Relaxed crystal structures

CsLuMnSe3 (Cmcm), relaxed in r2SCAN+rVV10:
{"group": "Cmcm", "cell": {"a": 4.099, "b": 15.811, "c": 10.823}, "sites": [["Cs", "4c", 0, 0.2596, 0.25], ["Lu", "4a", 0, 0, 0], ["Mn", "4c", 0, 0.5409, 0.25], ["Se", "4c", 0, 0.9469, 0.25], ["Se", "8f", 0, 0.3822, 0.5509]]}

CsYMnSe3 (Cmcm), relaxed in r2SCAN+rVV10:
{"group": "Cmcm", "cell": {"a": 4.171, "b": 15.764, "c": 11.016}, "sites": [["Cs", "4c", 0, 0.2601, 0.25], ["Y", "4a", 0, 0, 0], ["Mn", "4c", 0, 0.5406, 0.25], ["Se", "4c", 0, 0.947, 0.25], ["Se", "8f", 0, 0.3803, 0.5552]]}

CsCoScSe3 (Cmcm), relaxed in r2SCAN+rVV10:
{"group": "Cmcm", "cell": {"a": 3.94, "b": 15.84, "c": 10.372}, "sites": [["Cs", "4c", 0, 0.2579, 0.25], ["Sc", "4a", 0, 0, 0], ["Co", "4c", 0, 0.5351, 0.25], ["Se", "4c", 0, 0.9465, 0.25], ["Se", "8f", 0, 0.3865, 0.5539]]}

CsMnScSe3 (Cmcm), relaxed in r2SCAN+rVV10:
{"group": "Cmcm", "cell": {"a": 4.003, "b": 15.858, "c": 10.574}, "sites": [["Cs", "4c", 0, 0.258, 0.25], ["Sc", "4a", 0, 0, 0], ["Mn", "4c", 0, 0.5398, 0.25], ["Se", "4c", 0, 0.9456, 0.25], ["Se", "8f", 0, 0.3855, 0.5465]]}

CsMgFeSe3 (Cmcm), relaxed in r2SCAN+rVV10:
{"group": "Cmcm", "cell": {"a": 3.976, "b": 15.92, "c": 10.529}, "sites": [["Cs", "4c", 0, 0.2597, 0.25], ["Mg", "4a", 0, 0, 0], ["Fe", "4c", 0, 0.5373, 0.25], ["Se", "4c", 0, 0.9495, 0.25], ["Se", "8f", 0, 0.3869, 0.5591]]}

CsFeZrSe3 (Cmcm), relaxed in r2SCAN+rVV10:
{"group": "Cmcm", "cell": {"a": 3.9, "b": 16.129, "c": 10.161}, "sites": [["Cs", "4c", 0, 0.2552, 0.25], ["Zr", "4a", 0, 0, 0], ["Fe", "4c", 0, 0.53, 0.25], ["Se", "4c", 0, 0.9369, 0.25], ["Se", "8f", 0, 0.3861, 0.5528]]}

CsMnHfAsS2 (Cmcm), relaxed in r2SCAN+rVV10:
{"group": "Cmcm", "cell": {"a": 3.831, "b": 15.642, "c": 10.195}, "sites": [["Cs", "4c", 0, 0.2558, 0.25], ["Hf", "4a", 0, 0, 0], ["Mn", "4c", 0, 0.5408, 0.25], ["As", "4c", 0, 0.9428, 0.25], ["S", "8f", 0, 0.3903, 0.5473]]}

CsFeScTe3 (Cmcm), relaxed in r2SCAN+rVV10:
{"group": "Cmcm", "cell": {"a": 4.218, "b": 17.015, "c": 11.054}, "sites": [["Cs", "4c", 0, 0.2536, 0.25], ["Sc", "4a", 0, 0, 0], ["Fe", "4c", 0, 0.5324, 0.25], ["Te", "4c", 0, 0.9388, 0.25], ["Te", "8f", 0, 0.3835, 0.5529]]}

CsMnHfSbTe2 (Cmcm), relaxed in r2SCAN+rVV10:
{"group": "Cmcm", "cell": {"a": 4.207, "b": 16.898, "c": 11.014}, "sites": [["Cs", "4c", 0, 0.2552, 0.25], ["Hf", "4a", 0, 0, 0], ["Mn", "4c", 0, 0.5388, 0.25], ["Sb", "4c", 0, 0.9411, 0.25], ["Te", "8f", 0, 0.381, 0.5427]]}

CsMnFeSe3 (C2221), relaxed in r2SCAN+rVV10:
{"group": "C222_1", "cell": {"a": 3.94, "b": 15.962, "c": 10.296}, "sites": [["Cs", "4b", 0, 0.2416, 0.25], ["Mn", "4a", 0.4539, 0, 0], ["Fe", "4b", 0, 0.9644, 0.25], ["Se", "4b", 0, 0.5525, 0.25], ["Se", "8c", 0.0115, 0.1116, 0.5557]]}

CsMnFeS3 (C2221), relaxed in r2SCAN+rVV10:
{"group": "C222_1", "cell": {"a": 3.788, "b": 15.39, "c": 9.869}, "sites": [["Cs", "4b", 0, 0.2397, 0.25], ["Mn", "4a", 0.4493, 0, 0], ["Fe", "4b", 0, 0.9655, 0.25], ["S", "4b", 0, 0.5495, 0.25], ["S", "8c", 0.0093, 0.1087, 0.5578]]}

CsMnHfAsS2 (Cmcm), relaxed in r2SCAN:
{"group": "Cmcm", "cell": {"a": 3.861, "b": 15.861, "c": 10.248}, "sites": [["Cs", "4c", 0, 0.256, 0.25], ["Hf", "4a", 0, 0, 0], ["Mn", "4c", 0, 0.5392, 0.25], ["As", "4c", 0, 0.9431, 0.25], ["S", "8f", 0, 0.3925, 0.5481]]}

CsMgFeTe3 (Cmcm), relaxed in r2SCAN+rVV10:
{"group": "Cmcm", "cell": {"a": 4.248, "b": 16.858, "c": 11.323}, "sites": [["Cs", "4c", 0, 0.2578, 0.25], ["Mg", "4a", 0, 0, 0], ["Fe", "4c", 0, 0.5392, 0.25], ["Te", "4c", 0, 0.9473, 0.25], ["Te", "8f", 0, 0.3825, 0.5572]]}
